Relaxed surfaces of CuAu8 (I4/mmm)

Miller indices refer to the conventional cell with roughly a = 8.7 Å, c = 4.1 Å. A slab's termination, or an adsorbate's site, needn't be the most stable one. Unless it was free, the lattice is the bulk crystal's, which may come from another functional.

A (301) slab (32 Au and 4 Cu atoms), relaxed in r2SCAN:
36
Lattice="8.6371 0 0 4.2876 7.4977 0 0 0 21.3488" pbc="T T F"
Au 5.668 1.648 7.097
Au 8.642 1.619 7.144
Au 4.244 4.102 7.097
Au 10.057 4.119 7.129
Au 7.165 4.156 7.137
Au 5.695 6.698 7.144
Au 8.568 6.685 7.129
Au 11.493 6.667 7.135
Cu 2.872 1.666 7.335
Cu 0.001 0.001 9.482
Au 2.829 0.007 9.473
Au 1.41 2.453 9.473
Au 4.301 2.495 9.493
Au 7.206 2.46 9.503
Au 5.713 5.034 9.503
Au 8.638 5.011 9.547
Au 11.493 5.05 9.536
Au 10.089 7.47 9.536
Au 1.428 0.829 11.801
Au 4.353 0.805 11.846
Au 7.21 0.79 11.813
Au 2.86 3.379 11.846
Au 4.265 5.867 11.813
Au 5.765 3.344 11.856
Au 8.656 3.387 11.876
Au 7.237 5.833 11.876
Cu 10.065 5.839 11.867
Cu 7.194 4.173 14.014
Au 2.901 1.683 14.212
Au 8.647 1.72 14.22
Au 10.062 4.221 14.205
Au 8.659 6.639 14.205
Au 5.786 6.652 14.22
Au 11.498 6.67 14.214
Au 5.822 1.737 14.251
Au 4.399 4.192 14.251

A (301) slab with H added as an adsorbate (32 Au, 4 Cu and 1 H atoms), relaxed in r2SCAN with the first 18 atoms held:
37
Lattice="8.6371 0 0 4.2876 7.4977 0 0 0 21.3488" pbc="T T F"
Au 5.668 1.648 5.847
Au 4.244 4.102 5.847
Au 8.642 1.619 5.894
Au 10.057 4.119 5.879
Au 7.165 4.156 5.887
Au 5.695 6.698 5.894
Au 8.568 6.685 5.879
Au 11.493 6.667 5.885
Cu 2.872 1.666 6.085
Cu 0.001 0.001 8.232
Au 2.829 0.007 8.223
Au 1.41 2.453 8.223
Au 4.301 2.495 8.243
Au 7.206 2.46 8.253
Au 5.713 5.034 8.253
Au 8.638 5.011 8.297
Au 11.493 5.05 8.286
Au 10.089 7.47 8.286
Au 1.427 0.84 10.554
Au 4.378 0.812 10.594
Au 7.222 0.795 10.554
Au 5.778 3.348 10.602
Au 2.87 3.38 10.586
Au 8.662 3.382 10.619
Au 7.243 5.818 10.625
Cu 10.075 5.847 10.61
Au 4.276 5.876 10.551
Cu 7.208 4.201 12.8
Au 2.915 1.682 12.932
Au 10.076 4.231 12.924
Au 5.788 6.648 12.949
Au 8.657 6.641 12.939
Au 11.504 6.674 12.917
Au 5.752 1.703 13.028
Au 8.724 1.691 13.011
Au 4.381 4.209 12.961
H 7.241 2.566 13.644

A (301) slab with H added as an adsorbate (32 Au, 4 Cu and 1 H atoms), relaxed in r2SCAN with the first 18 atoms held:
37
Lattice="8.6371 0 0 4.2876 7.4977 0 0 0 21.3488" pbc="T T F"
Au 5.668 1.648 5.847
Au 4.244 4.102 5.847
Au 8.642 1.619 5.894
Au 10.057 4.119 5.879
Au 7.165 4.156 5.887
Au 5.695 6.698 5.894
Au 8.568 6.685 5.879
Au 11.493 6.667 5.885
Cu 2.872 1.666 6.085
Cu 0.001 0.001 8.232
Au 2.829 0.007 8.223
Au 1.41 2.453 8.223
Au 4.301 2.495 8.243
Au 7.206 2.46 8.253
Au 5.713 5.034 8.253
Au 8.638 5.011 8.297
Au 11.493 5.05 8.286
Au 10.089 7.47 8.286
Au 1.432 0.831 10.536
Au 4.364 0.821 10.6
Au 7.209 0.801 10.559
Au 5.767 3.346 10.591
Au 2.879 3.381 10.6
Au 8.647 3.388 10.63
Au 7.234 5.825 10.63
Cu 10.07 5.842 10.596
Au 4.274 5.861 10.559
Cu 7.217 4.187 12.802
Au 2.915 1.691 12.931
Au 10.075 4.224 12.928
Au 8.668 6.649 12.928
Au 11.509 6.676 12.932
Au 5.855 1.68 13.044
Au 8.679 1.714 12.95
Au 4.365 4.248 13.044
Au 5.796 6.683 12.95
H 5.843 3.389 13.725

A (301) slab with H added as an adsorbate (32 Au, 4 Cu and 1 H atoms), relaxed in r2SCAN with the first 18 atoms held:
37
Lattice="8.6371 0 0 4.2876 7.4977 0 0 0 21.3488" pbc="T T F"
Au 5.668 1.648 5.847
Au 4.244 4.102 5.847
Au 8.642 1.619 5.894
Au 10.057 4.119 5.879
Au 7.165 4.156 5.887
Au 5.695 6.698 5.894
Au 8.568 6.685 5.879
Au 11.493 6.667 5.885
Cu 2.872 1.666 6.085
Cu 0.001 0.001 8.232
Au 2.829 0.007 8.223
Au 1.41 2.453 8.223
Au 4.301 2.495 8.243
Au 7.206 2.46 8.253
Au 5.713 5.034 8.253
Au 8.638 5.011 8.297
Au 11.493 5.05 8.286
Au 10.089 7.47 8.286
Au 1.444 0.838 10.549
Au 4.355 0.819 10.594
Au 7.202 0.797 10.561
Au 2.872 3.374 10.594
Au 5.776 3.35 10.613
Au 8.66 3.386 10.614
Au 7.238 5.836 10.614
Cu 10.079 5.847 10.61
Au 4.267 5.856 10.561
Cu 7.236 4.198 12.761
Au 8.66 1.725 12.945
Au 10.067 4.229 12.917
Au 8.668 6.64 12.917
Au 5.796 6.661 12.945
Au 11.516 6.681 12.946
Au 2.854 1.656 13.003
Au 5.896 1.714 13.035
Au 4.415 4.268 13.035
H 4.368 2.534 13.71

A (301) slab with H added as an adsorbate (32 Au, 4 Cu and 1 H atoms), relaxed in r2SCAN with the first 18 atoms held:
37
Lattice="8.6371 0 0 4.2876 7.4977 0 0 0 21.3488" pbc="T T F"
Au 5.668 1.648 5.847
Au 4.244 4.102 5.847
Au 8.642 1.619 5.894
Au 10.057 4.119 5.879
Au 7.165 4.156 5.887
Au 5.695 6.698 5.894
Au 8.568 6.685 5.879
Au 11.493 6.667 5.885
Cu 2.872 1.666 6.085
Cu 0.001 0.001 8.232
Au 2.829 0.007 8.223
Au 1.41 2.453 8.223
Au 4.301 2.495 8.243
Au 7.206 2.46 8.253
Au 5.713 5.034 8.253
Au 8.638 5.011 8.297
Au 11.493 5.05 8.286
Au 10.089 7.47 8.286
Au 7.227 0.802 10.548
Au 1.442 0.823 10.575
Au 4.353 0.819 10.586
Au 2.868 3.393 10.585
Au 5.777 3.362 10.603
Au 8.665 3.402 10.61
Au 7.229 5.845 10.626
Au 4.289 5.887 10.558
Cu 10.077 5.862 10.616
Cu 7.214 4.174 12.754
Au 2.91 1.725 12.932
Au 8.625 1.767 12.94
Au 10.058 4.245 12.93
Au 8.676 6.67 12.923
Au 11.49 6.698 12.923
Au 5.818 1.752 12.978
Au 4.377 4.198 12.963
Au 5.791 6.663 13
H 5.868 6.525 14.572

A (301) slab with O2H added as an adsorbate (32 Au, 4 Cu, 1 H and 2 O atoms), relaxed in r2SCAN with the first 18 atoms held:
39
Lattice="8.6371 0 0 4.2876 7.4977 0 0 0 21.3488" pbc="T T F"
Au 5.668 1.648 5.847
Au 4.244 4.102 5.847
Au 8.642 1.619 5.894
Au 10.057 4.119 5.879
Au 7.165 4.156 5.887
Au 5.695 6.698 5.894
Au 8.568 6.685 5.879
Au 11.493 6.667 5.885
Cu 2.872 1.666 6.085
Cu 0.001 0.001 8.232
Au 2.829 0.007 8.223
Au 1.41 2.453 8.223
Au 4.301 2.495 8.243
Au 7.206 2.46 8.253
Au 5.713 5.034 8.253
Au 8.638 5.011 8.297
Au 11.493 5.05 8.286
Au 10.089 7.47 8.286
Au 1.424 0.831 10.522
Au 7.218 0.778 10.539
Au 4.339 0.788 10.57
Au 2.894 3.377 10.594
Au 8.653 3.4 10.63
Au 4.28 5.847 10.572
Cu 10.063 5.83 10.581
Au 5.791 3.334 10.662
Au 7.21 5.809 10.659
Au 5.795 1.59 12.932
Cu 7.401 4.1 12.886
Au 10.103 4.198 12.944
Au 8.677 6.602 12.907
Au 5.725 6.818 12.903
Au 2.926 1.668 12.951
Au 8.615 1.724 12.953
Au 4.304 4.129 13.001
Au 11.512 6.64 12.957
O 6.187 4.226 14.394
O 6.317 5.534 15.062
H 5.604 5.465 15.714

A (301) slab with O2H added as an adsorbate (32 Au, 4 Cu, 1 H and 2 O atoms), relaxed in r2SCAN with the first 18 atoms held:
39
Lattice="8.6371 0 0 4.2876 7.4977 0 0 0 21.3488" pbc="T T F"
Au 5.668 1.648 5.847
Au 4.244 4.102 5.847
Au 8.642 1.619 5.894
Au 10.057 4.119 5.879
Au 7.165 4.156 5.887
Au 5.695 6.698 5.894
Au 8.568 6.685 5.879
Au 11.493 6.667 5.885
Cu 2.872 1.666 6.085
Cu 0.001 0.001 8.232
Au 2.829 0.007 8.223
Au 1.41 2.453 8.223
Au 4.301 2.495 8.243
Au 7.206 2.46 8.253
Au 5.713 5.034 8.253
Au 8.638 5.011 8.297
Au 11.493 5.05 8.286
Au 10.089 7.47 8.286
Au 1.437 0.843 10.544
Au 7.226 0.816 10.535
Au 2.881 3.361 10.548
Au 4.268 5.876 10.544
Au 4.361 0.771 10.606
Au 5.795 3.358 10.62
Au 8.659 3.434 10.639
Cu 10.051 5.86 10.605
Au 7.213 5.834 10.7
Au 8.604 1.804 12.945
Cu 7.084 4.087 12.877
Au 10.163 4.246 12.877
Au 11.464 6.723 12.932
Au 5.629 6.802 12.925
Au 2.879 1.717 12.954
Au 5.771 1.731 12.988
Au 4.364 4.222 12.956
Au 8.664 6.732 12.977
O 7.74 5.105 14.4
O 6.667 5.803 15.136
H 6.177 5.052 15.503

A (301) slab with O2H added as an adsorbate (32 Au, 4 Cu, 1 H and 2 O atoms), relaxed in r2SCAN with the first 18 atoms held:
39
Lattice="8.6371 0 0 4.2876 7.4977 0 0 0 21.3488" pbc="T T F"
Au 5.668 1.648 5.847
Au 4.244 4.102 5.847
Au 8.642 1.619 5.894
Au 10.057 4.119 5.879
Au 7.165 4.156 5.887
Au 5.695 6.698 5.894
Au 8.568 6.685 5.879
Au 11.493 6.667 5.885
Cu 2.872 1.666 6.085
Cu 0.001 0.001 8.232
Au 2.829 0.007 8.223
Au 1.41 2.453 8.223
Au 4.301 2.495 8.243
Au 7.206 2.46 8.253
Au 5.713 5.034 8.253
Au 8.638 5.011 8.297
Au 11.493 5.05 8.286
Au 10.089 7.47 8.286
Au 1.448 0.836 10.528
Au 7.231 0.804 10.535
Au 4.289 5.875 10.537
Au 4.369 0.775 10.599
Au 2.845 3.403 10.595
Au 5.785 3.353 10.596
Cu 10.077 5.846 10.624
Au 8.656 3.407 10.671
Au 7.259 5.816 10.679
Cu 7.063 4.089 12.817
Au 8.675 1.696 12.935
Au 10.215 4.181 12.948
Au 5.779 6.69 12.932
Au 11.553 6.702 12.908
Au 2.917 1.69 12.954
Au 5.848 1.731 12.984
Au 4.41 4.213 12.974
Au 8.697 6.79 12.96
O 8.993 5.194 14.596
O 7.697 4.508 14.738
H 7.95 3.709 15.227
